Relaxed structures from a DFT study of these cases:
- an O vacancy near the interface of amorphous Al2O3 on amorphous InGaZn4O7
- an O vacancy with added 2 H near the interface of amorphous Al2O3 on amorphous InGaZn4O7

They can include metastable forms and reference structures, such as a clean host or a free molecule. Learned potentials proposed many of the starting structures, and made any amorphous part.

A periodic cell (Al52Ga11H2In11O154Zn44, charge +2), relaxed in HSE06:
274
Lattice="11 0 0 0 11 0 0 0 25.5228" pbc="T T T"
O 2.183 0.338 -0.002
Al 3.628 1.362 0.033
Zn 3.587 4.423 0.022
Zn 0.573 1.369 0.197
O 5.548 3.94 0.155
O 8.558 7.756 0.16
Al 10.705 4.605 0.359
Zn 2.241 7.003 0.406
Zn 10.52 7.914 0.384
Zn 5.107 8.634 0.377
Ga 6.665 0.507 0.474
In 7.567 5.829 0.638
O 7.012 9.736 0.578
O 3.223 8.859 0.785
Zn 8.627 2.322 1.392
O 3.023 5.618 1.436
O 6.037 7.196 1.44
O 3.97 1.878 1.692
O 10.441 1.586 1.835
O 6.885 1.381 2.076
O 7.769 4.012 2.06
O 0.907 7.606 2.093
In 7.769 8.462 2.109
In 5.71 3.205 2.231
O 10.879 4.501 2.151
Zn 4.487 6.51 2.398
Zn 1.401 5.707 2.595
O 8.737 6.633 2.582
Zn 2.392 8.915 2.625
Zn 10.734 10.921 2.787
O 9.546 9.392 2.948
Ga 3.076 0.973 3.05
O 1.693 10.699 3.058
Zn 0.358 2.803 3.172
O 4.878 4.867 3.369
Zn 10.488 7.698 3.493
In 8.965 4.841 3.625
O 3.813 7.901 3.636
O 6.976 9.57 3.663
Zn 6.319 0.562 3.759
O 2.2 2.453 3.821
O 4.407 10.969 3.816
O 5.48 2.459 4.295
Zn 5.29 8.926 4.441
O 1.985 5.465 4.483
Ga 8.683 10.032 4.599
O 10.221 3.4 4.718
In 3.45 3.861 4.692
O 10.299 0.179 4.79
O 0.937 8.38 4.839
Zn 5.8 5.694 4.863
O 9.946 6.317 5.073
Zn 2.62 7.327 5.093
Zn 1.06 10.342 5.166
O 7.686 0.47 5.336
O 7.595 4.95 5.275
O 6.38 7.337 5.598
Zn 4.315 0.493 5.692
In 0.387 4.861 5.762
O 8.935 8.659 5.809
Zn 9.457 1.618 5.896
Ga 8.163 6.876 5.935
In 6.513 3.085 5.979
O 2.46 0.268 6.191
O 4.805 4.472 6.166
O 5.075 9.734 6.203
In 10.768 7.971 6.571
O 1.842 3.633 6.67
O 3.275 7.694 6.877
Zn 6.68 10.726 6.86
O 5.457 1.453 7.046
Zn 1.53 1.698 6.992
O 8.142 2.539 7.139
Zn 5.394 8.131 7.263
O 0.798 9.501 7.43
Zn 2.834 9.594 7.382
O 0.541 6.197 7.46
O 10.695 1.532 7.561
O 8.718 6.91 7.773
Zn 4.662 5.124 7.965
Zn 2.302 6.839 8.285
O 6.814 9.555 8.39
Zn 4.22 1.161 8.549
Ga 1.97 3.859 8.534
O 5.615 6.708 8.547
Zn 9.703 2.884 8.565
Zn 0.053 10.852 8.553
Zn 6.963 2.164 8.693
O 2.563 2.132 8.849
O 6.072 3.978 8.754
Zn 7.366 5.726 8.858
O 3.871 10.266 8.909
Zn 10.213 5.746 8.978
O 3.095 5.162 9.131
O 8.752 4.453 9.348
In 8.385 8.53 9.277
O 0.386 4.022 9.425
H 6.051 4.032 9.739
O 9.611 10.149 9.697
O 5.678 1.258 9.918
O 2.205 7.791 9.915
O 8.547 1.98 10.047
Zn 5.729 10.155 10.009
O 1.242 10.989 10.157
O 10.282 7.128 10.368
Zn 5.523 7.178 10.447
O 7.5 7.072 10.452
In 2.88 9.61 10.664
Ga 8.599 0.328 10.821
In 2.146 1.708 10.942
Ga 8.375 3.6 11.107
Ga 0.945 7.277 11.112
O 4.752 8.794 11.229
O 7.318 10.118 11.198
O 6.535 3.769 11.306
Zn 3.44 5.053 11.251
Ga 5.362 2.302 11.403
O 3.694 3.111 11.398
Zn 0.362 4.359 11.397
Zn 10.972 10.196 11.377
O 9.549 4.848 11.859
Zn 8.802 6.81 11.86
O 3.277 0.25 11.955
O 1.652 5.765 12.045
O 4.931 6.046 12
O 0.717 2.615 12.165
O 0.953 8.779 12.152
O 9.736 0.327 12.263
O 8.408 2.54 12.859
O 5.688 1.289 12.955
Zn 6.234 4.903 12.984
Zn 4.752 7.809 12.962
Zn 7.578 9.61 13.018
Ga 10.173 1.95 13.19
O 8.903 8.21 13.304
Al 4.11 0.509 13.464
O 7.787 5.882 13.691
Zn 10.77 8.515 13.732
Zn 9.541 5.103 13.823
Ga 6.97 2.365 14.04
Al 1.887 6.045 13.964
O 3.042 7.436 13.95
Zn 1.688 2.57 14.124
O 6.259 8.308 14.15
Zn 4.532 3.404 14.223
O 2.715 4.438 14.249
O 0.129 6.567 14.202
O 0.32 1.14 14.348
O 3.438 1.788 14.403
O 10.448 3.574 14.406
O 4.151 9.967 14.409
O 7.148 10.671 14.604
Al 7.694 7.305 14.796
O 1.135 9.503 14.867
Al 2.783 8.879 14.955
H 4.165 6.441 15.128
Al 5.764 9.759 15.276
Al 0.321 10.931 15.552
O 7.724 1.93 15.749
O 4.248 5.859 15.899
O 9.162 7.648 15.942
O 9.639 10.384 15.945
Al 8.056 0.207 15.991
O 1.742 6.051 15.983
Al 0.04 6.742 16.036
Al 10.707 3.684 16.111
Al 2.761 4.482 16.112
O 1.454 3.21 16.232
O 6.756 6.503 16.16
O 4.703 3.504 16.282
O 5.309 0.214 16.577
O 10.134 5.323 16.592
O 3.129 8.37 16.612
Al 5.823 5.038 16.655
O 6.512 9.022 16.723
O 0.881 0.51 17.034
Al 9.71 8.948 17.005
Al 4.847 1.872 17.085
O 7.405 4.243 17.088
O 0.316 8.181 17.144
O 9.805 2.813 17.276
Al 3.369 6.578 17.381
Al 1.595 1.962 17.529
Al 7.923 2.53 17.547
Al 8.652 5.381 17.605
Al 6.472 7.515 17.728
O 7.715 0.142 17.76
O 3.292 1.583 17.911
O 3.01 4.815 17.852
Al 1.875 8.693 17.905
Al 6.06 10.306 18.002
O 6.147 2.387 18.216
O 5.152 6.253 18.18
O 7.802 6.634 18.546
O 2.511 7.278 18.703
O 9.428 9.476 18.674
O 2.246 10.105 18.838
O 1.097 2.969 18.886
O 5.75 8.75 18.969
Al 10.191 3.082 19.135
O 9.249 4.634 19.143
O 8.738 1.971 19.177
Al 8.918 0.2 19.263
Al 3.359 0.407 19.259
O 5.112 0.158 19.367
Al 2.515 4.215 19.435
Al 5.767 3.112 19.758
Al 5.237 5.937 20.013
O 3.953 3.158 20.063
O 6.5 4.707 20.063
O 1.178 5.311 20.073
O 0.739 8.464 20.087
Al 10.006 8.567 20.062
O 10.675 0.287 20.245
Al 8.215 5.661 20.176
Al 2.049 6.986 20.374
Al 1.196 10.195 20.419
O 9.324 7.062 20.461
O 3.612 5.632 20.588
Al 4.982 8.675 20.572
O 7.738 10.791 20.563
O 2.449 0.487 20.786
Al 6.111 0.376 20.938
O 10.583 3.037 20.948
O 3.273 8.384 21.012
O 5.854 7.19 21.117
O 5.876 2.1 21.177
Al 0.623 4.364 21.427
Al 10.76 1.436 21.68
O 9.562 9.225 21.66
O 5.29 9.987 21.673
Al 4.194 2.68 21.844
O 2.257 3.757 22.037
O 8.428 5.578 22.031
O 1.854 6.644 22.147
Al 9.056 7.329 22.193
Al 8.412 10.491 22.232
O 0.956 10.118 22.344
O 9.239 1.136 22.51
Al 3.323 5.365 22.497
Al 2.354 0.353 22.584
O 3.958 1.174 22.769
O 4.734 4.118 22.8
Al 2.988 8.095 22.775
O 1.074 1.649 22.949
O 6.833 0.35 22.962
O 10.836 4.809 22.967
O 7.639 7.978 22.968
O 4.239 6.858 23.13
Al 5.994 7.245 23.05
Al 8.996 4.6 23.345
O 10.463 7.511 23.276
O 7.584 3.41 23.386
Al 10.629 9.338 23.363
Al 5.059 10.577 23.395
Al 7.905 1.686 23.524
O 3.257 9.871 23.5
Al 0.85 6.365 23.666
Al 1.663 3.295 23.783
O 8.965 9.96 23.9
Al 6.065 4.247 23.975
O 2.307 5.109 24.075
O 5.769 8.88 24.092
O 6.559 5.91 24.18
O 1.961 7.876 24.236
Al 7.7 8.896 24.546
O 3.039 2.757 24.761
Al 2.132 9.59 25.019
O 5.059 0.428 25.075
O 0.424 3.196 25.122
O 9.098 4.755 25.13
O 0.311 9.552 25.071
O 8.024 1.493 25.246
O 0.364 6.164 25.427

A periodic cell (Al52Ga11H2In11O154Zn44, charge +1, net moment 1 μB), relaxed in HSE06:
274
Lattice="11 0 0 0 11 0 0 0 25.5228" pbc="T T T"
O 2.199 0.334 0.012
Zn 3.602 4.409 0.049
Al 3.64 1.36 0.051
Zn 0.567 1.338 0.195
O 5.55 3.908 0.17
O 8.569 7.764 0.175
Al 10.71 4.59 0.35
Zn 2.248 6.995 0.386
Zn 10.527 7.915 0.401
Zn 5.106 8.646 0.391
Ga 6.663 0.509 0.51
O 7.019 9.74 0.588
In 7.582 5.829 0.67
O 3.219 8.853 0.785
Zn 8.63 2.309 1.416
O 3.012 5.621 1.428
O 6.029 7.207 1.433
O 3.977 1.881 1.706
O 10.438 1.558 1.83
O 6.889 1.372 2.114
O 7.775 3.992 2.061
O 10.881 4.482 2.131
O 0.886 7.608 2.076
In 7.755 8.454 2.121
In 5.73 3.2 2.271
Zn 4.476 6.526 2.382
Zn 1.38 5.703 2.568
O 8.689 6.596 2.558
Zn 2.37 8.909 2.617
Zn 10.7 10.9 2.798
Ga 3.062 0.966 3.042
O 9.536 9.352 2.968
O 1.677 10.694 3.044
Zn 0.34 2.793 3.159
O 4.874 4.873 3.309
Zn 10.486 7.672 3.494
In 8.937 4.821 3.635
O 3.8 7.916 3.616
O 6.965 9.574 3.654
O 4.41 0.009 3.825
O 2.181 2.445 3.8
Zn 6.322 0.639 3.852
O 5.54 2.533 4.368
O 1.958 5.465 4.443
Zn 5.276 8.957 4.431
In 3.438 3.861 4.631
Ga 8.645 9.988 4.622
O 10.199 3.394 4.685
O 10.27 0.145 4.791
Zn 5.755 5.717 4.831
O 0.927 8.376 4.823
O 9.951 6.316 5.028
Zn 2.612 7.31 5.064
Zn 1.041 10.326 5.137
O 7.575 5.005 5.273
O 7.67 0.413 5.366
O 6.346 7.365 5.558
Zn 4.255 0.497 5.703
In 0.376 4.834 5.722
Zn 9.397 1.549 5.919
Ga 8.117 6.834 5.908
O 8.904 8.627 5.855
O 4.643 4.634 6.083
O 2.405 0.223 6.183
In 6.436 3.22 6.189
O 5.04 9.743 6.197
In 10.767 7.94 6.547
O 1.788 3.594 6.652
O 3.234 7.724 6.838
Zn 6.6 10.802 6.896
O 5.363 1.458 7.02
Zn 1.5 1.665 6.982
O 8.166 2.458 7.155
Zn 5.295 8.11 7.199
O 0.531 6.157 7.416
Zn 2.799 9.606 7.431
O 0.776 9.425 7.49
O 10.681 1.478 7.561
O 8.667 6.806 7.736
Zn 4.669 5.122 7.961
O 6.229 4.032 8.217
Zn 2.295 6.805 8.22
O 6.698 9.649 8.437
Zn 9.672 2.833 8.544
Ga 1.957 3.827 8.503
O 5.571 6.761 8.537
Zn 0.01 10.82 8.548
Zn 4.235 1.2 8.575
O 2.525 2.095 8.812
Zn 6.971 2.354 8.822
Zn 7.289 5.577 8.864
Zn 10.22 5.694 8.93
In 8.235 8.456 9.022
O 3.814 10.32 8.962
O 3.085 5.13 9.079
O 0.4 3.984 9.44
O 8.79 4.422 9.409
O 9.453 10.045 9.575
O 2.393 7.695 9.879
O 5.659 1.401 9.959
O 8.562 1.977 10.074
Zn 5.66 10.252 10.086
O 10.463 7.097 10.249
O 1.115 10.945 10.173
O 7.493 7.067 10.388
Zn 5.483 7.324 10.369
Ga 8.519 0.274 10.729
In 2.799 9.602 10.698
In 2.116 1.667 10.878
Ga 1.101 7.202 11.045
Ga 8.442 3.612 11.158
Zn 3.441 5.079 11.154
Zn 10.744 9.766 11.153
O 3.622 3.166 11.301
O 4.724 8.847 11.261
Ga 5.35 2.47 11.434
O 6.624 3.858 11.421
Zn 0.369 4.371 11.381
O 7.15 10.322 11.351
Zn 8.963 6.963 11.647
O 9.587 4.948 11.893
O 4.885 6.151 11.942
O 3.198 0.255 11.96
O 1.149 8.763 12.003
O 9.791 0.167 12.058
O 1.687 5.734 12.067
O 0.745 2.624 12.184
Zn 6.455 5.302 12.724
O 9.343 8.557 12.693
O 8.64 2.509 12.809
Ga 10.273 1.673 12.878
Zn 4.729 7.902 13.007
O 5.311 1.707 13.108
Zn 7.749 9.623 13.051
Al 3.976 0.55 13.484
H 4.861 4.697 13.458
O 7.865 6.234 13.644
Zn 0 8.654 13.646
Zn 9.667 5.512 13.762
O 2.981 7.561 13.874
Al 1.979 6.104 13.972
O 6.309 8.36 14.14
Zn 1.581 2.625 14.155
Zn 4.38 3.118 14.19
O 2.663 4.412 14.238
O 0.187 6.695 14.215
H 6.891 3.992 14.401
O 4.213 9.999 14.39
O 0.072 1.357 14.453
Ga 8.17 3.07 14.525
O 3.133 1.614 14.559
O 9.859 3.885 14.749
O 7.26 10.633 14.665
O 1.227 9.683 14.807
Al 7.527 7.343 15.007
Al 2.842 8.939 14.963
Al 5.81 9.802 15.278
Al 0.354 0.05 15.557
O 1.757 6.085 15.934
O 9.085 7.787 15.864
Al 8.133 0.198 16.041
O 7.998 1.92 15.951
O 4.29 5.673 16.008
O 9.727 10.43 15.995
O 4.992 3.273 16.068
Al 2.783 4.595 16.1
Al 0.123 6.817 16.052
O 1.4 3.342 16.223
Al 10.699 3.9 16.269
O 6.739 6.425 16.259
Al 5.856 4.876 16.431
O 5.384 0.174 16.588
O 3.179 8.397 16.604
O 6.43 8.92 16.726
O 10.209 5.535 16.831
O 0.941 0.623 17.022
Al 9.728 8.982 17
Al 4.955 1.817 17.089
O 7.472 4.235 17.106
O 0.357 8.266 17.076
O 9.877 2.982 17.427
Al 3.537 6.536 17.418
Al 1.665 2.066 17.501
Al 8.015 2.569 17.666
Al 8.673 5.37 17.74
O 7.751 0.006 17.796
Al 6.45 7.476 17.825
O 3.357 1.616 17.887
O 3.032 4.728 17.881
Al 1.937 8.672 17.873
Al 6.096 10.249 18.013
O 6.212 2.384 18.265
O 5.099 6.414 18.382
O 7.803 6.622 18.629
O 2.482 7.217 18.656
O 9.486 9.422 18.703
O 2.252 10.093 18.821
O 1.155 2.945 18.941
O 5.881 8.788 19.064
Al 3.359 0.416 19.23
O 8.815 1.896 19.192
Al 10.241 3.071 19.219
Al 8.948 0.13 19.289
O 5.114 0.159 19.345
O 9.196 4.582 19.283
Al 2.526 4.188 19.473
Al 5.765 3.11 19.787
O 3.964 3.134 20.108
O 6.477 4.704 20.125
O 1.172 5.29 20.088
Al 5.219 5.938 20.103
O 0.769 8.434 20.117
Al 10.038 8.52 20.1
O 10.699 0.252 20.273
Al 8.179 5.658 20.265
Al 2.06 6.962 20.359
Al 1.22 10.172 20.414
O 9.354 7.022 20.522
O 3.592 5.604 20.638
Al 5.025 8.664 20.606
O 7.753 10.778 20.59
O 2.477 0.457 20.784
Al 6.114 0.36 20.904
O 10.617 3.007 21.004
O 3.307 8.353 21.003
O 5.9 2.079 21.195
O 5.869 7.181 21.193
Al 0.628 4.367 21.459
Al 10.784 1.395 21.712
O 9.567 9.211 21.68
O 5.295 10.001 21.684
Al 4.229 2.661 21.874
O 2.247 3.75 22.068
O 8.381 5.595 22.101
O 1.85 6.64 22.153
Al 9.054 7.332 22.24
Al 8.414 10.479 22.259
O 0.974 10.1 22.351
O 9.252 1.123 22.535
Al 3.314 5.351 22.529
Al 2.378 0.33 22.584
O 3.972 1.164 22.792
O 4.74 4.107 22.826
Al 2.988 8.083 22.771
O 6.851 0.33 23.006
O 1.1 1.615 22.971
O 10.814 4.828 22.974
O 7.639 7.99 23.005
Al 5.993 7.243 23.101
O 4.231 6.847 23.164
O 10.464 7.516 23.309
O 7.587 3.394 23.405
Al 8.99 4.593 23.372
Al 10.643 9.337 23.381
Al 5.079 10.578 23.409
O 3.268 9.861 23.5
Al 7.916 1.67 23.552
Al 0.844 6.364 23.674
Al 1.677 3.271 23.8
O 8.986 9.959 23.921
Al 6.071 4.237 24.006
O 2.301 5.101 24.096
O 5.763 8.881 24.108
O 6.552 5.904 24.223
O 1.953 7.881 24.233
Al 7.712 8.909 24.573
O 3.05 2.752 24.777
Al 2.142 9.591 25.021
O 5.065 0.421 25.097
O 0.416 3.172 25.11
O 9.096 4.746 25.145
O 0.323 9.566 25.085
O 8.027 1.485 25.274
O 0.362 6.155 25.431

A periodic cell (Al52Ga11H2In11O154Zn44, charge +1, net moment 1 μB), relaxed in HSE06:
274
Lattice="11 0 0 0 11 0 0 0 25.5228" pbc="T T T"
O 2.192 0.322 0.005
Al 3.634 1.348 0.044
Zn 3.593 4.395 0.04
Zn 0.569 1.338 0.189
O 5.542 3.896 0.161
O 8.573 7.759 0.164
Al 10.708 4.585 0.336
Zn 2.249 6.983 0.374
Zn 10.529 7.91 0.402
Zn 5.106 8.634 0.375
Ga 6.655 0.498 0.503
O 7.015 9.729 0.574
In 7.586 5.821 0.66
O 3.218 8.845 0.774
Zn 8.63 2.295 1.409
O 3.013 5.613 1.422
O 6.028 7.198 1.417
O 3.98 1.866 1.699
O 10.442 1.553 1.824
O 6.884 1.357 2.108
O 7.784 3.979 2.056
O 10.888 4.477 2.116
O 0.889 7.603 2.083
In 7.759 8.446 2.108
In 5.739 3.194 2.262
Zn 4.479 6.52 2.376
O 8.678 6.583 2.543
Zn 1.381 5.697 2.567
Zn 2.384 8.899 2.611
Zn 10.707 10.895 2.786
Ga 3.074 0.963 3.046
O 9.545 9.347 2.955
O 1.688 10.686 3.046
Zn 0.343 2.793 3.155
O 4.887 4.87 3.303
Zn 10.503 7.681 3.515
In 8.945 4.821 3.633
O 3.81 7.909 3.62
O 6.97 9.567 3.64
O 2.187 2.44 3.798
O 4.408 0.01 3.852
Zn 6.32 0.634 3.857
O 5.551 2.533 4.363
O 1.968 5.461 4.444
Zn 5.299 8.935 4.444
In 3.45 3.857 4.619
Ga 8.651 9.986 4.604
O 10.214 3.399 4.68
O 10.282 0.145 4.783
Zn 5.766 5.712 4.832
O 0.945 8.387 4.849
O 9.968 6.316 5.019
Zn 2.626 7.307 5.076
Zn 1.066 10.341 5.108
O 7.588 5.01 5.277
O 7.675 0.398 5.366
O 6.353 7.359 5.568
Zn 4.26 0.461 5.738
In 0.389 4.831 5.727
O 8.925 8.623 5.821
Zn 9.408 1.521 5.932
Ga 8.13 6.846 5.91
O 4.64 4.635 6.078
O 2.402 0.201 6.222
In 6.443 3.215 6.178
O 5.079 9.726 6.209
In 10.772 7.949 6.565
O 1.787 3.574 6.675
O 3.245 7.713 6.855
Zn 6.629 10.778 6.916
O 5.376 1.441 7.042
Zn 1.499 1.649 7.019
O 8.176 2.448 7.137
Zn 5.31 8.1 7.223
O 0.547 6.158 7.415
Zn 2.771 9.578 7.47
O 10.686 1.449 7.596
O 0.766 9.393 7.58
O 8.69 6.852 7.74
Zn 4.662 5.102 7.963
O 6.231 4.024 8.194
Zn 2.299 6.798 8.241
Zn 9.673 2.84 8.533
Ga 1.944 3.821 8.523
O 6.756 9.632 8.468
Zn 4.217 1.181 8.584
O 5.573 6.738 8.553
Zn 0.022 10.809 8.628
Zn 6.955 2.334 8.788
Zn 7.289 5.602 8.826
O 2.535 2.108 8.89
Zn 10.22 5.705 8.927
O 3.842 10.293 8.964
O 3.091 5.111 9.109
In 8.322 8.476 9.108
O 0.376 4.004 9.427
O 8.77 4.444 9.353
O 9.48 10.097 9.691
O 2.388 7.707 9.892
O 5.644 1.414 9.963
O 8.534 2.009 10.054
Zn 5.688 10.245 10.088
O 1.174 10.947 10.239
O 10.427 7.109 10.254
O 7.511 7.082 10.424
Zn 5.527 7.308 10.386
In 2.841 9.604 10.719
Ga 8.538 0.347 10.815
In 2.117 1.675 10.967
Ga 1.064 7.253 11.041
Ga 8.402 3.633 11.093
Zn 3.411 5.096 11.166
O 4.752 8.817 11.278
Zn 10.779 9.943 11.329
Ga 5.355 2.48 11.419
O 6.588 3.88 11.383
Zn 0.354 4.378 11.383
O 7.123 10.422 11.4
O 3.645 3.175 11.477
Zn 8.973 6.94 11.712
O 3.418 0.31 11.904
O 9.544 4.914 11.852
O 1.664 5.761 12.039
O 4.898 6.116 11.99
O 1.163 8.797 12.032
O 9.785 0.352 12.149
O 0.697 2.633 12.159
O 9.341 8.602 12.683
O 8.444 2.521 12.83
Zn 6.483 5.226 12.799
Zn 4.724 7.867 13.017
Zn 7.727 9.6 13.029
Ga 10.168 1.899 13.092
O 5.545 1.732 13.209
H 4.737 4.861 13.273
Al 4.057 0.562 13.498
O 7.919 6.173 13.673
Zn 10.989 8.621 13.665
Zn 9.615 5.246 13.789
O 2.978 7.534 13.878
Al 1.899 6.115 13.962
Ga 7.147 2.379 14.137
Zn 1.497 2.667 14.149
Zn 4.22 3.305 14.117
O 6.34 8.346 14.136
O 0.125 6.681 14.163
H 6.69 3.955 14.285
O 2.583 4.453 14.252
O 0.162 1.202 14.416
O 3.151 1.693 14.406
O 10.46 3.689 14.401
O 4.213 9.993 14.393
O 7.203 10.693 14.609
O 1.224 9.602 14.869
Al 7.547 7.303 15.002
Al 2.845 8.897 14.976
Al 5.809 9.776 15.277
Al 0.351 10.981 15.581
O 7.839 1.896 15.807
O 1.681 6.101 15.936
O 9.093 7.746 15.868
Al 8.119 0.182 16.012
O 5.015 3.207 15.977
O 4.249 5.623 16.016
Al 0.019 6.785 15.994
O 9.692 10.39 15.979
Al 10.689 3.762 16.109
Al 2.68 4.62 16.121
O 6.691 6.408 16.225
O 1.424 3.288 16.265
Al 5.828 4.831 16.375
O 5.358 0.141 16.576
O 10.088 5.404 16.595
O 3.195 8.364 16.615
O 6.503 8.929 16.71
Al 9.706 8.954 17.01
O 0.898 0.577 17.058
Al 4.921 1.798 17.056
O 7.412 4.205 17.072
O 0.31 8.2 17.097
O 9.822 2.901 17.302
Al 3.544 6.519 17.437
Al 1.642 2.021 17.516
Al 7.963 2.533 17.566
Al 8.64 5.326 17.644
O 7.744 0.057 17.765
Al 6.452 7.463 17.803
O 3.339 1.577 17.872
O 3.01 4.73 17.89
Al 1.908 8.63 17.86
Al 6.105 10.254 18.008
O 6.173 2.36 18.226
O 5.097 6.426 18.387
O 7.821 6.603 18.56
O 2.473 7.198 18.659
O 9.451 9.435 18.693
O 2.245 10.056 18.804
O 1.12 2.929 18.931
O 5.892 8.783 19.039
O 8.784 1.918 19.145
Al 10.218 3.06 19.146
Al 3.356 0.373 19.211
O 9.228 4.591 19.185
O 5.112 0.14 19.338
Al 8.944 0.155 19.272
Al 2.509 4.179 19.475
Al 5.76 3.099 19.751
O 3.957 3.127 20.087
O 6.487 4.692 20.084
O 1.16 5.286 20.084
Al 5.22 5.923 20.098
O 0.75 8.426 20.102
Al 10.019 8.525 20.08
Al 8.201 5.64 20.2
O 10.684 0.255 20.251
Al 2.05 6.953 20.355
Al 1.207 10.161 20.395
O 9.33 7.027 20.485
O 3.592 5.592 20.634
Al 5.025 8.653 20.583
O 7.75 10.789 20.569
O 2.467 0.44 20.757
Al 6.11 0.356 20.902
O 10.576 3.01 20.964
O 3.306 8.344 20.989
O 5.897 2.078 21.168
O 5.868 7.173 21.178
Al 0.604 4.348 21.439
Al 10.768 1.406 21.684
O 9.553 9.205 21.661
O 5.298 9.985 21.669
Al 4.231 2.652 21.85
O 2.232 3.744 22.046
O 8.396 5.566 22.05
O 1.849 6.637 22.145
Al 9.046 7.311 22.211
Al 8.411 10.48 22.239
O 0.966 10.088 22.33
O 9.246 1.121 22.522
Al 3.308 5.341 22.516
Al 2.369 0.322 22.559
O 3.966 1.153 22.761
O 4.734 4.095 22.812
Al 2.988 8.074 22.759
O 1.091 1.612 22.939
O 6.843 0.33 22.981
O 10.811 4.812 22.964
O 7.641 7.961 22.998
Al 5.991 7.229 23.087
O 4.23 6.836 23.153
O 10.46 7.502 23.278
O 7.579 3.385 23.395
Al 8.981 4.584 23.352
Al 10.635 9.323 23.361
Al 5.072 10.567 23.394
Al 7.911 1.663 23.543
O 3.262 9.855 23.486
Al 0.839 6.356 23.659
Al 1.671 3.263 23.78
O 8.976 9.952 23.901
Al 6.064 4.225 23.996
O 2.297 5.089 24.082
O 5.763 8.872 24.091
O 6.555 5.888 24.206
O 1.954 7.871 24.223
Al 7.712 8.896 24.558
O 3.041 2.737 24.764
Al 2.136 9.581 25.008
O 5.06 0.414 25.08
O 0.412 3.164 25.095
O 9.095 4.741 25.127
O 0.317 9.551 25.066
O 8.02 1.474 25.265
O 0.361 6.152 25.419
